Relaxed crystal structures

CsCuMgTe2 (I-4m2), relaxed in r2SCAN:
{"group": "I-4m2", "cell": {"a": 4.467, "c": 15.935}, "sites": [["Cs", "2a", 0, 0, 0], ["Cu", "2c", 0, 0.5, 0.25], ["Mg", "2d", 0, 0.5, 0.75], ["Te", "4e", 0, 0, 0.3515]]}

CsCuMgTe2 (Cmme), relaxed in r2SCAN:
{"group": "Cmme", "cell": {"a": 6.528, "b": 15.856, "c": 6.19}, "sites": [["Cu", "4a", 0.25, 0, 0], ["Mg", "4b", 0.25, 0, 0.5], ["Te", "8m", 0, 0.0999, 0.2362], ["Cs", "4g", 0, 0.25, 0.7478]]}

CsCuTe (Cmcm), relaxed in r2SCAN:
{"group": "Cmcm", "cell": {"a": 7.75, "b": 8.799, "c": 7.226}, "sites": [["Cu", "4a", 0, 0, 0], ["Te", "4c", 0, 0.1856, 0.25], ["Cs", "4c", 0, 0.6412, 0.25]]}

NaCuMgTe2 (P3m1), relaxed in HSEsol:
{"group": "P3m1", "cell": {"a": 4.414, "c": 7.904}, "sites": [["Na", "1a", 0, 0, 0], ["Te", "1b", "1/3", "2/3", 0.2522], ["Te", "1c", "2/3", "1/3", 0.743], ["Cu", "1c", "2/3", "1/3", 0.2732], ["Mg", "1b", "1/3", "2/3", 0.6013]]}

CsK2Cu3P2 (R-3m), relaxed in r2SCAN:
{"group": "R-3m", "cell": {"a": 5.775, "c": 20.419}, "sites": [["Cu", "9e", 0.5, 0, 0], ["P", "6c", 0, 0, 0.2604], ["K", "6c", 0, 0, 0.09], ["Cs", "3b", 0, 0, 0.5]]}

Na2LiCuTe2 (P-4m2), relaxed in HSEsol:
{"group": "P-4m2", "cell": {"a": 4.4, "c": 7.108}, "sites": [["Cu", "1a", 0, 0, 0], ["Li", "1b", 0.5, 0.5, 0], ["Te", "2g", 0, 0.5, 0.2215], ["Na", "2g", 0, 0.5, 0.6653]]}

Cs2Cu2MgZnTe4 (C222), relaxed in HSEsol:
{"group": "C222", "cell": {"a": 6.189, "b": 15.596, "c": 6.185}, "sites": [["Mg", "2a", 0, 0, 0], ["Zn", "2c", 0.5, 0, 0.5], ["Cu", "2b", 0, 0.5, 0], ["Cu", "2d", 0, 0, 0.5], ["Te", "8l", 0.2567, 0.1021, 0.2569], ["Cs", "4k", 0.25, 0.25, 0.7519]]}

Cs3Cu3Mg2ZnTe6 (Imm2), relaxed in r2SCAN:
{"group": "Imm2", "cell": {"a": 13.314, "b": 4.428, "c": 15.909}, "sites": [["Cs", "2a", 0, 0, 0], ["Cs", "4c", 0.3329, 0, 0.0039], ["Cu", "4c", 0.1716, 0, 0.7522], ["Cu", "2b", 0, 0.5, 0.2529], ["Mg", "4c", 0.1678, 0, 0.253], ["Zn", "2b", 0, 0.5, 0.7516], ["Te", "2a", 0, 0, 0.655], ["Te", "4c", 0.3385, 0, 0.3519], ["Te", "4c", 0.3346, 0, 0.6499], ["Te", "2a", 0, 0, 0.3551]]}

Cs3Cu3Mg2CdTe6 (F222), relaxed in HSEsol:
{"group": "F222", "cell": {"a": 18.817, "b": 6.27, "c": 15.66}, "sites": [["Cd", "4a", 0, 0, 0], ["Mg", "8e", 0.3328, 0, 0], ["Cu", "4b", 0, 0, 0.5], ["Cu", "8e", 0.1684, 0, 0], ["Te", "16k", 0.0848, 0.2538, 0.1048], ["Te", "8h", 0.25, 0.25, 0.8964], ["Cs", "4c", 0.25, 0.25, 0.25], ["Cs", "8j", 0.5823, 0.25, 0.25]]}
